Relaxed structures from a DFT study of C on O's site next to interstitial Cu in SiO2 (P3221)

They can include metastable forms, forms that only their symmetry keeps from distorting, and reference structures, such as a clean host or a free molecule. Many lattices were held, and may come from another functional. Learned potentials proposed many of the starting structures, and made any amorphous part.

A supercell with the defect (1 C, 1 Cu, 95 O and 48 Si atoms, net moment 1 μB), relaxed in HSE06:
145
Lattice="-12.2981 4.2602 0 -2.4596 -12.7805 0 7.3788 4.2602 10.8321" pbc="T T T"
Si -6.09 -2.028 0.01
Si -1.187 -1.965 0.001
Si -11.002 -1.962 0.051
Si -8.609 2.214 0.053
O -2.18 -6.154 0.473
O -4.61 -10.283 0.593
O -12.022 -5.963 0.608
O -12.031 2.666 0.593
O -7.116 -6.036 0.682
O -4.639 -1.783 0.659
O -9.553 -1.713 0.713
O -7.158 2.435 0.713
O -9.587 -6.859 1.044
O -2.165 -11.005 1.14
O -4.641 -6.784 1.118
O -4.625 1.833 1.08
O -7.099 -2.556 1.156
O -2.163 -2.503 1.164
O -12.03 -2.42 1.203
O -9.642 1.726 1.192
Si -11.014 -6.554 1.723
Si -1.243 -6.497 1.741
Si -3.626 -10.77 1.775
Si -6.073 -6.531 1.806
Si -3.613 -2.259 1.813
Si -8.527 -2.249 1.832
Si -11.12 2.032 1.767
Si -6.045 2.021 1.793
O -11.617 -7.918 2.333
O 0.457 -3.566 2.265
O -1.692 -7.886 2.428
O -1.691 0.641 2.44
O -6.572 -7.909 2.47
O -9.091 -3.583 2.513
O -4.118 -3.642 2.457
O -6.427 0.618 2.493
O -1.391 -5.297 2.799
O -3.568 -9.644 2.927
O -10.843 -5.495 2.917
O -5.968 -5.415 2.963
O 1.335 -1.183 2.995
O -8.34 -1.096 2.964
O -3.554 -1.12 2.957
O -5.988 3.129 2.96
Si -0.396 -4.223 3.511
Si -7.511 -8.522 3.625
Si -2.617 -8.522 3.583
Si -10.003 -4.32 3.621
Si -5.031 -4.282 3.616
Si -7.349 -0.019 3.626
Si -2.625 0.025 3.604
Si -10.015 4.253 3.551
O -1.299 -3.041 4.183
O -3.574 1.165 4.236
O -8.466 -7.403 4.266
O -3.55 -7.398 4.254
O -11.048 -3.33 4.311
O -5.967 -3.139 4.258
O -8.31 1.15 4.3
O 1.362 1.102 4.255
Cu -10.032 0.276 4.494
O -8.968 3.672 4.645
O -1.69 -9.174 4.731
C 0.711 -4.906 4.694
O -9.015 -4.908 4.752
O -4.109 -4.9 4.785
O -6.504 -0.647 4.827
O -1.711 -0.558 4.798
O -4.136 3.643 4.799
Si 1.223 -6.416 5.435
Si -8.522 -6.278 5.421
Si -3.592 -6.286 5.421
Si -1.198 -1.973 5.383
Si 1.291 2.241 5.397
Si -3.612 2.256 5.424
Si -8.439 2.377 5.412
Si -6.02 -2.059 5.45
O 0.304 -1.77 5.947
O -9.547 -2.023 6.017
O 2.755 2.477 6.02
O -2.136 -6.073 6.067
O -7.064 -6.045 6.056
O -4.577 -1.817 6.102
O -2.153 2.484 6.058
O -7.006 2.609 6.07
O 2.799 -2.373 6.527
O -4.602 -6.779 6.579
O -7.041 -2.567 6.582
O -2.108 -2.448 6.632
O -4.603 1.75 6.596
O 0.298 1.761 6.578
O -7.08 6.03 6.581
O 0.304 -6.924 6.679
Si 1.298 -2.214 7.134
Si -6.054 -6.523 7.218
Si -8.519 -2.369 7.193
Si -6.047 2.03 7.246
Si -1.157 1.993 7.229
Si 3.751 2.013 7.197
Si -1.148 -6.552 7.252
Si -3.568 -2.259 7.28
O 0.839 -3.608 7.79
O 3.242 0.63 7.845
O -6.648 0.659 7.829
O -1.73 -7.877 7.947
O -8.973 -3.727 7.921
O -4.053 -3.645 7.939
O -1.686 0.625 7.889
O -4.12 4.889 7.881
O -1.046 -5.368 8.346
O 3.816 -5.43 8.274
O 1.321 -1.086 8.286
O 3.785 3.142 8.346
O -5.977 -5.384 8.355
O -3.554 -1.116 8.421
O -5.973 3.127 8.418
O -1.102 3.104 8.395
Si 2.269 -8.519 9.012
Si -5.049 -4.269 9.046
Si -0.099 -4.221 8.952
Si -7.585 -0.025 8.956
Si 2.282 0.004 8.98
Si -2.613 0.023 9.065
Si -0.196 4.243 9.077
Si -5.048 4.286 9.051
O 1.357 -7.328 9.594
O 3.712 -3.191 9.585
O -1.024 -3.067 9.588
O -5.995 -3.124 9.661
O 1.369 1.141 9.658
O -3.532 1.163 9.734
O -1.159 5.349 9.735
O -5.987 5.432 9.679
O 0.835 -4.82 10.125
O 3.194 -0.676 10.12
O -6.649 -0.635 10.12
O -4.167 -4.918 10.23
O -1.673 -0.607 10.216
O 0.742 3.618 10.233
O 5.571 3.643 10.23
O -4.109 3.674 10.205
Si 3.706 -2.068 10.744
Si 1.318 -6.216 10.761
Si -6.095 -1.986 10.798
Si -1.157 -2.015 10.8
